Relaxed structures from a DFT study of the aqueous cleavage of the Si-N bond of Si(NHSiH3)3-NH2 (a cluster model of silicon nitride) by NH2O⁻; 3 further explicit waters

They can include metastable forms and fragments. Learned potentials proposed many of the starting structures.

The reactants' complex (22 H, 5 N, 4 O and 4 Si atoms, charge -1, singlet), relaxed in B3LYP-D4 in a continuum of water:
35
pbc="F F F"
Si -1.359 3.276 0.639
N -0.453 1.911 0.116
Si -0.284 0.412 0.936
N -1.443 0.359 2.217
Si -1.139 0.319 3.915
N -0.53 -0.931 -0.093
Si -1.26 -2.427 0.325
N 1.317 0.337 1.602
O 0.62 -0.816 -2.69
N 1.86 -1.454 -2.37
O 3.143 0.297 -0.659
O 1.245 1.703 -2.408
O -0.959 -2.458 -3.886
H -0.964 3.74 1.997
H -2.825 3.021 0.693
H -1.121 4.384 -0.322
H 0.055 2.002 -0.773
H -2.428 0.328 1.948
H -0.328 1.481 4.365
H -0.406 -0.905 4.336
H -2.447 0.349 4.616
H -0.144 -0.866 -1.061
H -0.731 -2.977 1.603
H -0.982 -3.406 -0.757
H -2.74 -2.345 0.49
H 1.645 1.133 2.15
H 1.604 -0.529 2.059
H 1.638 -2.356 -1.931
H 2.321 -1.7 -3.254
H 2.733 -0.388 -1.272
H 2.54 0.319 0.122
H 0.945 0.745 -2.563
H 2.013 1.574 -1.82
H -0.815 -2.337 -4.836
H -0.322 -1.794 -3.434

The products' complex (22 H, 5 N, 4 O and 4 Si atoms, charge -1, singlet), relaxed in B3LYP-D4 in a continuum of water:
35
pbc="F F F"
Si -2.186 -2.11 -1.779
N -1.907 -0.691 -0.855
Si -0.365 -0.201 -0.177
N 0.478 1.193 -0.822
Si 1.946 1.166 -1.71
N 0.604 -1.385 -1.17
Si 1.584 -2.665 -0.608
N 2.571 0.724 2.168
O -1.279 1.071 0.923
N -1.949 0.493 2.047
O 0.564 2.668 2.262
O -2.892 2.765 -0.342
O 0.133 -0.986 1.245
H -1.777 -3.378 -1.115
H -3.659 -2.2 -2.002
H -1.558 -2.112 -3.13
H -2.735 -0.152 -0.61
H 3.292 0.819 1.452
H 3.078 0.47 -1.041
H 1.832 0.583 -3.075
H 2.366 2.587 -1.89
H 0.586 -1.279 -2.182
H 0.851 -3.731 0.134
H 2.211 -3.329 -1.788
H 2.701 -2.241 0.284
H 1.93 -0.014 1.856
H 3.035 0.392 3.015
H -2.078 1.259 2.715
H -0.458 -0.702 1.974
H -2.274 2.124 0.114
H 1.349 2.054 2.276
H -3.182 2.297 -1.139
H 0.182 2.115 -0.507
H -2.893 0.235 1.737
H -0.102 2.158 1.743

An intermediate (22 H, 5 N, 4 O and 4 Si atoms, charge -1, singlet), relaxed in B3LYP-D4 in a continuum of water:
35
pbc="F F F"
Si 1.085 2.393 -2.637
N -0.019 1.477 -1.706
Si 0.298 -0.105 -0.863
N 1.947 -0.287 -1.45
Si 3.392 -0.104 -0.543
N 0.148 0.584 0.725
Si -0.041 2.267 1.05
N 0.459 -1.927 0.083
O -1.685 -2.671 1.82
N -1.624 -1.769 2.933
O -3.289 0.215 2.072
O -3.123 -1.682 -0.065
O -0.932 -0.93 -1.706
H 1.589 1.704 -3.862
H 0.394 3.63 -3.102
H 2.296 2.82 -1.886
H -0.986 1.796 -1.763
H 2.066 -0.408 -2.455
H 3.429 -1.036 0.619
H 3.58 1.26 0.023
H 4.55 -0.4 -1.425
H 0.163 -0.013 1.549
H -0.064 2.387 2.538
H -1.31 2.867 0.563
H 1.077 3.122 0.576
H 0.558 -2.665 -0.619
H 1.298 -1.978 0.665
H -0.635 -1.548 3.102
H -1.294 -0.379 -2.416
H -0.349 -2.193 0.697
H -3.408 -0.208 1.198
H -2.432 -1.405 -0.702
H -2.575 -2.086 0.71
H -1.913 -2.292 3.768
H -2.653 -0.437 2.508

An intermediate (22 H, 5 N, 4 O and 4 Si atoms, charge -1, singlet), relaxed in B3LYP-D4 in a continuum of water:
35
pbc="F F F"
Si -1.562 -2.482 0.046
N -0.401 -1.302 0.531
Si -0.018 0.135 -0.439
N 1.409 0.251 -1.475
Si 2.99 0.867 -1.218
N -1.236 1.444 -0.545
Si -2.048 1.786 -2.037
N 0.891 0.89 1
O -3.28 0.776 1.251
N -2.623 0.669 2.514
O 2.774 -0.572 2.281
O 2.197 -2.708 0.574
O -0.975 -0.651 -1.787
H -1.72 -3.393 1.224
H -2.931 -1.991 -0.258
H -1.12 -3.356 -1.072
H -0.165 -1.289 1.522
H 1.248 0.004 -2.45
H 3.853 0.03 -0.342
H 3.662 0.943 -2.545
H 3.01 2.237 -0.633
H -1.006 2.279 -0.006
H -2.561 3.187 -1.912
H -1.196 1.78 -3.256
H -3.241 0.94 -2.286
H 0.279 0.976 1.814
H 1.211 1.845 0.819
H -2.085 1.532 2.649
H -1.931 -0.083 2.428
H -2.575 0.96 0.564
H 3.638 -0.165 2.12
H 1.31 -2.332 0.38
H 2.557 -2.039 1.2
H -0.464 -1.175 -2.416
H 2.108 0.007 1.759

An intermediate (22 H, 5 N, 4 O and 4 Si atoms, charge -1, singlet), relaxed in B3LYP-D4 in a continuum of water:
35
pbc="F F F"
Si 0.305 1.889 -2.306
N -0.378 1.035 -0.998
Si 0.297 -0.547 -0.376
N 1.904 -0.365 -1.21
Si 3.346 0.182 -0.492
N 0.892 0.283 1.151
Si 0.552 1.927 1.469
N 0.967 -2.358 0.479
O -1.354 -0.981 0.385
N -1.536 -1.067 1.79
O -4.069 -0.033 2.027
O -3.65 -0.433 -0.814
O -0.238 -1.585 -1.727
H 0.535 1.108 -3.56
H -0.653 2.975 -2.691
H 1.592 2.575 -2.013
H -1.371 1.2 -0.851
H 2.012 -0.843 -2.103
H 3.793 -0.58 0.716
H 3.371 1.615 -0.091
H 4.448 0.02 -1.493
H 1.451 -0.195 1.853
H 1.14 2.207 2.824
H -0.893 2.266 1.612
H 1.156 2.961 0.587
H 1.604 -2.787 -0.193
H 1.473 -2.289 1.365
H -0.768 -0.517 2.199
H -1.143 -1.888 -1.584
H 0.201 -3.019 0.624
H -4.231 -0.015 1.065
H -3.504 0.342 -1.376
H -2.757 -0.617 -0.392
H -1.352 -2.04 2.06
H -3.144 -0.424 2.064

A reactant or product on its own (14 H, 4 N, 1 O and 4 Si atoms, singlet), relaxed in B3LYP-D4 in a continuum of water:
23
pbc="F F F"
N -3.06 -0.359 -0.845
O -2.06 0.657 -1.099
Si -0.609 0.268 -0.369
N 0.385 1.646 -0.56
Si 2.013 1.653 -1.153
N -0.801 -0.084 1.296
Si 0.081 0.627 2.603
N 0.125 -1.078 -1.129
Si 0.83 -2.442 -0.329
H -3.858 0.162 -0.47
H -3.348 -0.671 -1.777
H -0.005 2.556 -0.312
H 2.101 1.288 -2.591
H 2.543 3.028 -0.983
H 2.873 0.705 -0.402
H -1.525 -0.756 1.553
H 1.546 0.522 2.39
H -0.233 2.068 2.796
H -0.284 -0.102 3.842
H 0.129 -1.106 -2.149
H -0.176 -3.287 0.367
H 1.832 -2.023 0.683
H 1.502 -3.27 -1.362
